Relaxed structures from a DFT study of these cases:
- the reaction Y(CH3)2* + F* + CH4(g) → Y(CH3)3* + HF(g) at a top Y atom (originally bonded to 3 O and 3 F) on fluorinated bixbyite Y2O3(111), with 3.1 F per nm²
- the reaction Y(CH3)3* → Y vacancy + Y(CH3)3(g) at a top Y atom (originally bonded to 3 O and 3 F) on fluorinated bixbyite Y2O3(111), with 3.1 F per nm²
- the reaction Y* + 3 F* → Y vacancy + YF3(g) at a top Y atom (originally bonded to 3 O and 3 F) on fluorinated bixbyite Y2O3(111), with 3.1 F per nm²
- the reaction Y* + 3 F* + 3 CH4(g) → Y vacancy + Y(CH3)3(g) + 3 HF(g) at a top Y atom (originally bonded to 3 O and 3 F) on fluorinated bixbyite Y2O3(111), with 3.1 F per nm²
- the reaction Y(CH3)2* + F* + Al(CH3)3(g) → Y(CH3)3* + AlF(CH3)2(g) at a top Y atom (originally bonded to 3 O and 3 F) on fluorinated bixbyite Y2O3(111), with 3.1 F per nm²
- the reaction Y* + 3 F* + 3 Al(CH3)3(g) → Y vacancy + Y(CH3)3(g) + 3 AlF(CH3)2(g) at a top Y atom (originally bonded to 3 O and 3 F) on fluorinated bixbyite Y2O3(111), with 3.1 F per nm²
- a top Y atom (originally bonded to 3 O and 3 F) carrying 2 CH3 (the surface has 2 F fewer) on fluorinated bixbyite Y2O3(111), with 3.1 F per nm²
- a top Y atom (originally bonded to 3 O and 3 F) carrying 3 CH3 (the surface has 3 F fewer) on fluorinated bixbyite Y2O3(111), with 3.1 F per nm²

They can include metastable forms and reference structures, such as a clean host or a free molecule. Learned potentials proposed many of the starting structures, and made any amorphous part.

A slab (C3F9H9O66Y48), relaxed in r2SCAN+rVV10 with the first 43 atoms held:
135
Lattice="14.9658 0 0 -7.4829 12.9608 0 0 0 27.5" pbc="T T F"
F 4.047 0.017 6.001
F 12.923 3.493 6
F 5.474 9.456 6.006
F 0.049 6.609 6.212
F -1.782 9.61 6.212
F 1.732 9.696 6.212
O 3.622 6.319 6.573
O -3.82 6.661 6.574
O 0.197 12.935 6.573
O 10.936 0.109 6.799
O 9.258 3.16 6.781
O 2.113 3.43 6.799
O 5.593 3.358 6.781
O 7.597 6.435 6.781
O 9.4 9.412 6.8
Y -1.973 5.538 7.064
Y 3.67 8.479 7.064
Y -1.698 11.896 7.064
Y 3.773 2.04 7.223
Y 7.346 2.067 7.154
Y 11.31 2.242 7.223
Y 9.499 5.325 7.154
Y 5.602 5.561 7.154
Y 7.366 8.671 7.223
Y 0 8.637 7.348
Y 1.765 5.469 7.401
Y -3.626 8.694 7.401
Y 1.86 11.75 7.401
Y 0.272 2.369 7.498
Y -5.563 11.536 7.499
Y 5.291 12.004 7.497
O 1.866 0.789 7.745
O 13.347 1.215 7.743
O 7.237 10.947 7.746
O 5.519 0.789 8.097
O 11.52 4.381 8.097
O -0.263 4.499 8.07
O 5.409 7.783 8.095
O 3.713 10.479 8.072
O -3.451 10.934 8.072
O -1.658 7.551 8.281
O 1.77 7.746 8.28
O -0.112 10.617 8.281
O 7.581 2.316 9.299
O 5.699 5.234 9.299
O 9.167 5.404 9.299
O 11.039 1.941 9.462
O 3.647 2.425 9.463
O 7.762 8.586 9.463
O 2.038 5.152 9.617
O -4.039 8.615 9.617
O 1.998 12.146 9.618
O 0.249 2.14 9.717
O -5.751 11.671 9.719
O 5.502 12.101 9.717
Y 2.113 0.931 10.1
Y 13.1 1.359 10.098
Y 7.235 10.661 10.1
Y 5.63 1.337 10.187
Y 10.99 4.203 10.187
Y 5.827 7.412 10.187
Y 0.002 4.321 10.295
Y 7.482 4.317 10.345
Y -3.74 10.794 10.295
Y 3.736 10.799 10.296
Y 9.142 1.222 10.457
Y 3.972 4.428 10.457
Y 1.874 7.284 10.511
Y 9.333 7.302 10.458
Y -2.11 7.691 10.511
Y 0.234 10.938 10.511
O -0.234 6.484 10.883
O 1.981 9.513 10.884
O -1.749 9.916 10.884
O 4.022 0.015 10.987
O 12.939 3.472 10.986
O 5.487 9.465 10.988
O 7.201 0.055 11.171
O 11.314 6.205 11.172
O 3.931 6.693 11.171
O 5.789 3.227 11.373
O 9.274 3.397 11.373
O 7.384 6.33 11.373
O 13.198 0.863 12.348
O 1.634 1.094 12.349
O 7.615 10.994 12.349
O 9.543 0.847 12.55
O 0.27 4.121 12.51
O 3.446 4.268 12.55
O -4.048 10.662 12.51
O 3.775 11.131 12.51
O 9.457 7.837 12.55
O 1.629 7.457 12.835
O -1.838 7.816 12.835
O 0.207 10.64 12.835
Y -0.225 6.248 13.117
Y 2.181 9.638 13.117
Y -1.958 10.026 13.117
Y -1.761 3.161 13.197
Y 5.623 9.851 13.198
Y -3.863 12.901 13.198
Y 7.481 12.958 13.289
Y 3.645 6.415 13.4
Y -3.749 6.592 13.4
Y 0.102 12.907 13.4
Y 11.307 0.151 13.534
Y 1.962 3.089 13.534
Y 9.356 3.064 13.524
Y 5.459 3.321 13.524
Y 7.631 6.568 13.524
Y 9.179 9.713 13.535
O -2.08 5.202 13.816
O 4.015 8.554 13.817
O -1.936 12.156 13.818
O 7.356 2.186 13.89
O 9.391 5.274 13.89
O 5.699 5.492 13.89
O 11.35 2.313 14.049
O 7.286 8.67 14.05
O 3.813 1.971 14.05
F 1.907 5.212 14.552
F -3.919 8.699 14.552
F 2.012 12.003 14.552
C -0.111 2.114 15.039
C 5.698 11.811 15.038
C -5.594 11.99 15.039
H 0.199 3.108 15.421
H -4.866 11.241 15.411
H 4.685 11.549 15.406
H -1.11 2.011 15.497
H 6.307 11.023 15.512
H -5.209 12.912 15.507
H 0.494 1.421 15.646
H -6.49 11.779 15.645
H 5.955 12.697 15.642
